Relaxed structures from a DFT study of the Ga vacancy at the Ga core of the 90° Shockley partial in GaAs (F-43m)

They can include metastable forms and reference structures, such as a clean host or a free molecule. Learned potentials proposed many of the starting structures, and made any amorphous part.

The defect in the dipole's cell (As288Ga287, net moment 1 μB), relaxed in r2SCAN:
575
Lattice="19.6274 -19.6999 0.0151 21.968 19.6999 -0.0305 0 0 16.0337" pbc="T T T"
As 20.461 -16.824 0.019
Ga 22.756 -15.995 0.023
As 15.686 -13.536 0.016
As 22.638 -13.538 0.015
Ga 18.008 -12.712 0.016
Ga 24.922 -12.683 0.014
As 10.98 -10.258 0.026
As 17.971 -10.252 0.01
As 24.885 -10.237 0.004
Ga 13.313 -9.416 0.006
Ga 20.291 -9.435 0.007
As 20.321 -6.976 0.002
As 27.201 -6.979 -0.002
Ga 22.638 -6.152 0
Ga 29.506 -6.193 0.016
Ga 8.653 -6.062 0.022
Ga 15.694 -6.139 0
As 15.796 -3.682 -0.001
As 22.752 -3.691 -0.006
As 29.562 -3.735 0.008
As 8.621 -3.581 0.022
Ga 3.846 -2.866 0.023
As 18.436 -0.426 0.006
Ga 1.153 0.42 0.029
As 35.452 2.825 0.006
As 7.689 2.926 -0.001
As 21.098 2.865 -0.011
Ga 23.438 3.708 -0.011
Ga 37.768 3.707 -0.007
Ga 9.944 3.798 0.029
As 16.644 6.122 -0.005
As 30.595 6.103 0.031
As 23.566 6.165 -0.005
Ga 18.948 6.952 -0.009
Ga 25.901 6.984 0.001
Ga 32.936 6.954 0.002
As 12.138 9.426 -0.014
As 19.003 9.41 -0.001
As 25.955 9.45 -0.001
Ga 14.432 10.212 0.024
Ga 21.304 10.25 -0.008
Ga 28.286 10.284 0.013
As 21.286 12.711 -0.009
As 28.291 12.76 -0.002
Ga 16.694 13.467 -0.01
Ga 23.593 13.542 -0.01
As 23.501 16 -0.017
Ga 18.862 16.799 -0.017
As 3.509 -0.413 0.09
Ga 8.323 0.521 0.124
Ga 30.578 3.618 0.084
As 14.409 12.651 0.066
Ga 31.875 -3.011 0.214
As 32.434 -0.622 0.723
As 34.73 -0.614 1.743
As 12.199 -3.576 1.929
As 28.78 -0.471 1.942
As 14.821 -0.37 1.945
Ga 24.288 0.428 1.925
As 16.999 -16.819 2.015
Ga 19.306 -15.987 2.021
As 19.18 -13.535 2.016
As 26.066 -13.509 2.003
Ga 14.474 -12.75 2.02
Ga 21.486 -12.716 2.015
As 14.467 -10.269 2.014
As 21.444 -10.261 2.008
As 28.307 -10.242 1.993
Ga 30.617 -9.498 2
Ga 9.814 -9.396 2.032
Ga 16.801 -9.436 2.015
Ga 23.746 -9.433 2.008
As 30.608 -7.07 2.005
As 16.835 -6.967 2.015
As 23.769 -6.98 2.002
As 9.831 -6.907 2.026
Ga 19.171 -6.154 2.006
Ga 26.072 -6.168 1.999
Ga 12.171 -6.051 1.971
As 5.074 -3.655 2.03
As 19.285 -3.694 2.006
As 26.16 -3.711 1.992
Ga 35.112 -3.034 2.008
Ga 21.621 -2.863 1.993
Ga 28.465 -2.928 2.009
Ga 14.591 -2.822 1.971
As 21.924 -0.412 1.972
Ga 4.748 0.436 2.047
Ga 17.227 0.409 1.962
Ga 39.3 0.43 1.975
As 10.895 2.718 1.966
As 17.62 2.848 1.984
As 4.277 2.874 2.011
As 24.608 2.873 1.979
Ga 34.158 3.571 2.01
Ga 6.537 3.744 1.986
Ga 19.947 3.681 1.983
Ga 26.987 3.67 1.992
Ga 13.039 3.764 1.996
As 20.09 6.139 1.994
As 27.074 6.138 1.998
As 34.101 6.069 1.997
As 13.238 6.198 1.996
Ga 29.426 6.941 2.04
Ga 8.719 7.027 1.96
Ga 15.535 6.959 2.003
Ga 22.405 6.98 1.995
As 15.571 9.403 2.02
As 22.464 9.441 1.998
As 29.459 9.428 2.016
Ga 17.859 10.23 2.003
Ga 24.783 10.273 1.999
As 17.836 12.682 2.004
As 24.777 12.737 1.995
Ga 20.122 13.52 1.995
Ga 27.102 13.579 2.002
As 20.022 15.976 1.985
Ga 22.306 16.814 1.983
As 21.995 19.273 1.989
Ga 32.894 -6.297 2.113
Ga 7.412 -2.788 2.061
As 31.703 2.772 2.136
As 32.858 -3.866 2.239
As 7.19 -0.319 2.157
Ga 31.027 0.399 2.448
As 11.397 -0.285 3.57
As 38.098 -0.43 3.918
Ga 27.628 0.407 3.895
Ga 35.709 0.415 3.882
Ga 9.921 3.849 3.859
As 20.463 -16.827 4.022
Ga 22.755 -15.996 4.026
As 15.682 -13.549 4.018
As 22.631 -13.545 4.019
Ga 18.006 -12.722 4.017
Ga 24.922 -12.72 4.014
As 10.98 -10.27 4.029
As 17.974 -10.263 4.012
As 24.87 -10.273 4.011
Ga 27.162 -9.467 4.001
Ga 13.305 -9.399 4.012
Ga 20.293 -9.443 4.011
As 20.326 -6.985 4.003
As 27.157 -7.034 4.004
As 13.322 -6.913 3.995
Ga 29.468 -6.327 4.009
Ga 22.638 -6.154 4.002
Ga 15.671 -6.104 4.011
Ga 8.668 -6.031 4.038
As 29.459 -3.912 3.998
As 36.248 -3.765 4.03
As 22.749 -3.698 3.992
As 15.745 -3.634 4.007
As 8.693 -3.536 4.05
Ga 3.821 -2.877 4.019
Ga 18.119 -2.853 3.997
Ga 25.062 -2.873 3.99
Ga 11.129 -2.684 3.995
As 3.521 -0.417 4.003
As 18.368 -0.401 3.991
As 25.324 -0.419 3.96
Ga 1.182 0.421 3.992
Ga 13.752 0.43 4.016
Ga 20.758 0.418 3.974
As 28.132 2.829 4.019
As 14.213 2.873 3.955
As 21.097 2.864 3.98
As 35.423 2.856 3.997
As 7.636 3.019 4.027
Ga 16.516 3.672 3.996
Ga 23.441 3.696 3.981
Ga 37.766 3.695 3.981
As 16.652 6.129 4.006
As 23.569 6.158 3.992
As 9.837 6.269 3.975
Ga 32.937 6.938 4.01
Ga 12.13 7.027 3.994
Ga 18.953 6.953 4
Ga 25.904 6.98 3.997
As 19.004 9.409 4.003
As 25.958 9.449 4
As 12.13 9.454 4.007
Ga 14.439 10.197 4.032
Ga 21.302 10.249 4.002
Ga 28.291 10.288 4.013
As 21.281 12.707 3.999
As 28.303 12.77 4.005
Ga 16.695 13.483 4.016
Ga 23.586 13.534 3.996
As 23.485 15.991 3.988
Ga 18.866 16.817 3.981
Ga 30.561 3.61 4.131
As 30.589 6.095 4.073
As 14.428 12.627 4.075
Ga 31.669 -3.038 4.242
Ga 8.099 0.628 4.267
As 31.147 -0.634 4.77
Ga 10.495 0.597 5.587
As 28.838 -0.616 5.756
As 34.789 -0.478 5.93
Ga 39.281 0.418 5.93
As 10.911 2.985 5.929
As 16.975 -16.829 6.018
Ga 19.289 -16.001 6.023
As 19.17 -13.546 6.024
As 26.049 -13.502 6.036
Ga 14.513 -12.712 6.023
Ga 21.478 -12.726 6.024
As 21.435 -10.269 6.018
As 14.488 -10.246 6.01
As 28.305 -10.238 6.012
Ga 30.61 -9.476 6.028
Ga 9.814 -9.41 6.036
Ga 16.817 -9.427 6.012
Ga 23.736 -9.442 6.012
As 16.851 -6.965 5.997
As 23.755 -6.991 6.009
As 30.605 -7.045 6.036
As 9.827 -6.923 6.038
Ga 19.182 -6.15 6.002
Ga 26.057 -6.194 6.008
Ga 12.172 -6.073 6.02
As 5.012 -3.704 6.027
As 19.297 -3.693 5.985
As 26.12 -3.748 6.005
As 12.217 -3.593 6.017
Ga 28.421 -3.021 5.982
Ga 21.63 -2.862 5.992
Ga 35.088 -2.943 6.018
Ga 7.327 -2.849 6.024
Ga 14.608 -2.781 6.042
As 21.919 -0.411 5.969
Ga 4.535 0.423 6.046
Ga 17.231 0.416 6.025
Ga 24.253 0.438 5.971
As 4.251 2.878 6.024
As 17.655 2.857 5.993
As 24.586 2.881 5.993
Ga 13.215 3.735 5.984
Ga 19.974 3.682 5.99
Ga 26.95 3.695 5.993
Ga 34.238 3.686 6.04
Ga 6.513 3.755 6.04
As 20.102 6.142 6.001
As 34.155 6.147 6.013
As 13.244 6.182 5.991
As 27.06 6.155 6.009
Ga 8.704 7.027 5.984
Ga 15.543 6.964 6.014
Ga 22.415 6.973 5.999
Ga 29.408 6.964 6.049
As 15.573 9.407 6.035
As 22.462 9.432 6.004
As 29.45 9.439 6.025
Ga 17.867 10.223 6.008
Ga 24.778 10.254 6.005
As 17.847 12.671 6.008
As 24.756 12.714 6.002
Ga 20.126 13.531 6.001
Ga 27.073 13.539 6.003
As 20.024 15.99 5.99
Ga 22.311 16.825 5.991
As 22.017 19.286 5.964
Ga 32.903 -6.286 6.089
As 6.839 -0.415 6.105
As 14.822 -0.323 6.112
As 32.872 -3.851 6.17
As 31.906 2.824 6.151
Ga 32.555 0.443 6.457
As 10.16 -0.429 7.774
Ga 10.835 -2.824 7.937
As 25.466 -0.413 7.92
Ga 27.868 0.421 7.889
Ga 35.95 0.389 7.886
As 20.445 -16.83 8.033
Ga 22.733 -15.998 8.038
As 15.688 -13.54 8.031
As 22.628 -13.54 8.031
Ga 18.01 -12.716 8.031
Ga 24.909 -12.679 8.026
As 10.98 -10.265 8.043
As 17.974 -10.256 8.021
As 24.88 -10.233 8.02
Ga 13.317 -9.433 8.019
Ga 20.293 -9.436 8.021
Ga 27.178 -9.418 8.011
As 13.359 -6.964 7.994
As 20.323 -6.975 8.012
As 27.198 -6.972 8.017
Ga 29.505 -6.191 8.032
Ga 8.6 -6.136 8.043
Ga 15.702 -6.145 8.005
Ga 22.638 -6.148 8.012
As 36.241 -3.789 8.006
As 8.514 -3.68 8.05
As 15.823 -3.688 7.985
As 22.751 -3.686 8.002
As 29.562 -3.733 8.026
Ga 3.828 -2.87 8.043
Ga 18.177 -2.869 7.997
Ga 25.069 -2.856 8.001
As 18.489 -0.422 7.962
As 38.257 -0.434 7.974
Ga 1.15 0.415 8.039
Ga 20.812 0.421 7.97
As 35.454 2.823 8.023
As 7.632 2.889 8.029
As 21.113 2.869 7.997
As 28.164 2.858 7.977
As 14.349 3.009 8.004
Ga 23.445 3.706 8
Ga 37.772 3.703 8.01
Ga 9.87 3.798 7.963
Ga 16.628 3.756 8.005
As 30.593 6.1 8.048
As 9.833 6.228 7.981
As 16.702 6.191 8.016
As 23.566 6.161 8.008
Ga 32.935 6.948 8.019
Ga 12.133 6.994 7.995
Ga 18.994 6.994 8.009
Ga 25.897 6.972 8.016
As 12.132 9.424 8.004
As 19.022 9.441 8.016
As 25.941 9.433 8.016
Ga 14.43 10.212 8.04
Ga 21.318 10.266 8.009
Ga 28.268 10.252 8.03
As 21.288 12.722 8.008
As 28.248 12.716 8.018
Ga 16.696 13.468 8.006
Ga 23.592 13.544 8.008
As 23.49 16 8.002
Ga 18.867 16.801 8
As 3.504 -0.414 8.093
Ga 7.891 0.417 8.136
Ga 30.574 3.616 8.1
As 14.409 12.652 8.083
Ga 31.876 -3.011 8.231
Ga 13.86 0.625 8.231
As 32.436 -0.622 8.742
Ga 11.655 0.632 9.337
As 34.734 -0.614 9.76
As 12.255 -3.596 9.882
Ga 24.294 0.43 9.939
As 10.966 2.944 9.936
As 16.999 -16.82 10.036
Ga 19.306 -15.99 10.044
As 19.179 -13.537 10.036
As 26.046 -13.504 10.018
Ga 14.477 -12.757 10.036
Ga 21.485 -12.717 10.036
As 14.472 -10.278 10.028
As 21.442 -10.26 10.026
As 28.301 -10.238 10.01
Ga 30.612 -9.495 10.016
Ga 16.806 -9.443 10.027
Ga 23.742 -9.428 10.026
As 30.606 -7.069 10.022
As 16.845 -6.976 10.021
As 23.765 -6.974 10.018
As 9.835 -6.912 10.04
Ga 19.178 -6.155 10.019
Ga 26.068 -6.162 10.017
Ga 12.187 -6.075 9.965
As 19.3 -3.694 10.012
As 26.155 -3.705 10.01
Ga 35.113 -3.034 10.026
Ga 21.632 -2.857 10.006
Ga 28.461 -2.926 10.025
Ga 14.689 -2.82 9.974
As 28.771 -0.468 9.958
As 15.206 -0.407 9.998
As 21.936 -0.407 9.979
Ga 17.487 0.411 10.007
Ga 39.316 0.429 10
As 4.242 2.867 10.029
As 17.7 2.868 10.007
As 24.609 2.876 9.998
Ga 34.158 3.568 10.027
Ga 20 3.699 10.01
Ga 26.987 3.67 10.011
Ga 6.491 3.754 10.003
Ga 13.207 3.83 9.981
As 27.074 6.138 10.016
As 34.101 6.067 10.015
As 13.265 6.248 10.016
As 20.117 6.154 10.013
Ga 8.696 7.033 9.975
Ga 15.569 6.991 10.021
Ga 22.424 6.988 10.015
As 15.582 9.427 10.039
As 22.469 9.446 10.016
As 29.459 9.425 10.034
Ga 17.872 10.245 10.022
Ga 24.784 10.27 10.019
As 17.841 12.694 10.023
As 24.767 12.731 10.016
Ga 20.128 13.528 10.015
Ga 27.087 13.564 10.026
As 20.026 15.983 10.005
Ga 22.31 16.82 10.008
As 22.02 19.28 10.023
Ga 9.817 -9.401 10.051
Ga 32.893 -6.297 10.13
As 5.04 -3.675 10.054
Ga 7.361 -2.804 10.095
Ga 4.669 0.421 10.11
Ga 29.426 6.939 10.059
As 31.7 2.772 10.154
As 32.858 -3.866 10.256
As 7.04 -0.351 10.268
Ga 31.022 0.399 10.463
As 11.794 -0.38 11.599
Ga 11.212 -2.762 11.934
As 38.102 -0.429 11.937
Ga 27.622 0.408 11.916
Ga 35.712 0.415 11.898
As 15.683 -13.548 12.038
As 22.629 -13.547 12.042
Ga 18.007 -12.721 12.037
Ga 24.917 -12.716 12.037
As 10.982 -10.27 12.049
As 17.974 -10.262 12.032
As 24.867 -10.269 12.028
Ga 27.159 -9.465 12.021
Ga 13.31 -9.406 12.024
Ga 20.292 -9.441 12.03
As 20.324 -6.982 12.023
As 27.155 -7.032 12.021
As 13.335 -6.923 11.999
Ga 29.466 -6.326 12.026
Ga 22.636 -6.15 12.022
Ga 15.688 -6.128 12.023
Ga 8.687 -6.006 12.049
As 29.456 -3.911 12.013
As 36.248 -3.764 12.049
As 15.791 -3.665 12.015
As 22.746 -3.693 12.014
Ga 18.16 -2.86 12.016
Ga 25.06 -2.868 12.012
As 25.315 -0.414 11.985
Ga 14.073 0.389 11.982
Ga 20.841 0.419 12.024
As 28.13 2.831 12.039
As 14.268 2.869 11.964
As 21.121 2.871 12.018
As 35.424 2.856 12.015
As 7.581 2.98 12.017
Ga 16.556 3.684 12.001
Ga 23.457 3.704 12.01
Ga 37.767 3.695 12.002
Ga 9.841 3.828 11.953
As 16.671 6.14 12.021
As 23.579 6.165 12.016
As 9.838 6.255 11.964
Ga 32.938 6.938 12.029
Ga 12.129 7.032 12.013
Ga 18.969 6.962 12.015
Ga 25.912 6.988 12.019
As 19.011 9.416 12.021
As 12.126 9.458 12.022
As 25.966 9.458 12.02
Ga 21.309 10.254 12.021
Ga 28.3 10.3 12.03
As 21.285 12.711 12.019
As 28.317 12.785 12.022
Ga 16.694 13.484 12.035
Ga 23.589 13.539 12.02
As 23.487 15.995 12.014
Ga 18.866 16.818 12.002
As 20.462 -16.827 12.051
Ga 22.754 -16 12.059
As 8.723 -3.499 12.055
Ga 3.823 -2.871 12.056
As 3.535 -0.411 12.105
As 18.494 -0.414 12.06
Ga 1.193 0.421 12.051
Ga 30.559 3.61 12.149
As 30.589 6.096 12.092
Ga 14.438 10.199 12.052
As 14.427 12.629 12.094
Ga 31.667 -3.037 12.258
Ga 8.16 0.601 12.32
As 31.143 -0.633 12.785
Ga 10.422 0.597 13.32
As 28.836 -0.617 13.774
As 34.785 -0.479 13.944
As 10.893 2.964 13.937
Ga 13.171 3.734 13.949
As 16.976 -16.826 14.041
Ga 19.291 -15.998 14.049
As 19.17 -13.543 14.045
Ga 14.512 -12.706 14.042
Ga 21.479 -12.724 14.045
As 21.434 -10.267 14.037
As 14.486 -10.24 14.031
As 28.31 -10.246 14.023
Ga 30.611 -9.474 14.047
Ga 16.817 -9.426 14.034
Ga 23.736 -9.443 14.032
As 16.849 -6.966 14.026
As 23.753 -6.991 14.028
As 9.842 -6.904 14.048
Ga 19.182 -6.153 14.027
Ga 26.056 -6.195 14.027
Ga 12.19 -6.073 14.02
As 5.056 -3.676 14.045
As 19.298 -3.696 14.022
As 26.119 -3.748 14.023
As 12.255 -3.597 14.013
Ga 28.419 -3.022 14
Ga 21.633 -2.863 14.022
Ga 35.086 -2.943 14.035
Ga 14.644 -2.83 14.032
As 21.936 -0.414 14.035
Ga 24.265 0.44 14.014
Ga 39.275 0.42 13.954
As 17.64 2.856 14.022
As 24.592 2.884 14.023
Ga 19.967 3.684 14.019
Ga 26.955 3.699 14.017
Ga 6.535 3.763 14.047
As 20.099 6.142 14.022
As 34.156 6.148 14.031
As 13.242 6.18 13.998
As 27.065 6.161 14.03
Ga 8.718 7.015 13.996
Ga 15.538 6.959 14.024
Ga 22.415 6.977 14.02
As 22.467 9.437 14.023
As 29.456 9.45 14.042
Ga 17.865 10.219 14.026
Ga 24.786 10.265 14.024
As 17.846 12.667 14.027
As 24.774 12.727 14.021
Ga 20.125 13.529 14.021
Ga 27.095 13.565 14.023
As 20.023 15.988 14.01
Ga 22.31 16.824 14.015
As 22.006 19.285 13.999
As 26.058 -13.497 14.051
Ga 9.818 -9.396 14.052
As 30.605 -7.044 14.053
Ga 32.902 -6.285 14.107
Ga 7.376 -2.787 14.059
As 14.907 -0.38 14.116
Ga 4.632 0.426 14.142
Ga 17.299 0.414 14.058
As 4.275 2.877 14.051
Ga 34.238 3.687 14.057
Ga 29.412 6.972 14.068
As 15.572 9.402 14.052
As 32.871 -3.851 14.186
As 6.974 -0.362 14.242
As 31.906 2.825 14.168
Ga 32.552 0.444 14.472
As 10.882 -0.213 15.651
Ga 27.877 0.421 15.911
Ga 35.941 0.39 15.901
Ga 27.185 -9.427 16.026
As 13.347 -6.943 16.024
As 36.238 -3.791 16.022
Ga 18.153 -2.875 16.028
Ga 25.071 -2.86 16.023
Ga 10.97 -2.674 15.951
As 25.478 -0.417 15.951
As 38.242 -0.436 15.989
Ga 20.78 0.418 16.021
Ga 13.532 0.524 16.013
As 14.154 2.923 16.016
As 28.17 2.858 15.997
Ga 16.495 3.663 16.018
As 9.852 6.229 15.992
Ga 12.14 6.997 16.013
